Relaxed surfaces of Ti3Co2Au2 (I4/mmm)

Miller indices refer to the conventional cell with roughly a = 3.1 Å, c = 22.3 Å. A slab's termination, or an adsorbate's site, needn't be the most stable one. Unless it was free, the lattice is the bulk crystal's, which may come from another functional.

A (001) slab (16 Au, 16 Co and 24 Ti atoms, net moment 18.7 μB), relaxed in r2SCAN:
56
Lattice="3.1427 0 0 0 12.6915 0 0 0 33.9923" pbc="T T F"
Au 0 0.053 7.299
Au 0 3.135 7.3
Au 0 6.399 7.299
Au 0 9.481 7.3
Ti 1.571 4.767 8.829
Ti 1.571 11.113 8.829
Ti 1.571 1.594 8.94
Ti 1.571 7.939 8.94
Co 0 3.234 10.297
Co 0 6.3 10.297
Co 0 9.579 10.297
Co 0 12.645 10.297
Ti 1.571 4.766 11.724
Ti 1.571 11.112 11.724
Ti 1.571 1.595 11.755
Ti 1.571 7.94 11.755
Co 0 3.28 13.19
Co 0 6.255 13.192
Co 0 9.625 13.19
Co 0 12.601 13.192
Ti 1.571 1.587 14.495
Ti 1.571 7.933 14.495
Ti 1.571 4.773 14.618
Ti 1.571 11.119 14.618
Au 0 0.044 16.093
Au 0 3.142 16.052
Au 0 6.39 16.093
Au 0 9.488 16.052
Au 1.571 1.633 17.94
Au 1.571 4.731 17.899
Au 1.571 7.979 17.94
Au 1.571 11.077 17.899
Ti 0 0.002 19.375
Ti 0 6.348 19.375
Ti 0 3.188 19.497
Ti 0 9.534 19.497
Co 1.571 1.495 20.802
Co 1.571 4.866 20.8
Co 1.571 7.841 20.802
Co 1.571 11.211 20.8
Ti 0 3.181 22.237
Ti 0 9.526 22.237
Ti 0 0.009 22.268
Ti 0 6.355 22.268
Co 1.571 1.541 23.695
Co 1.571 4.821 23.695
Co 1.571 7.887 23.695
Co 1.571 11.167 23.695
Ti 0 3.181 25.052
Ti 0 9.527 25.052
Ti 0 0.008 25.163
Ti 0 6.353 25.163
Au 1.571 1.64 26.693
Au 1.571 4.722 26.694
Au 1.571 7.986 26.693
Au 1.571 11.068 26.694
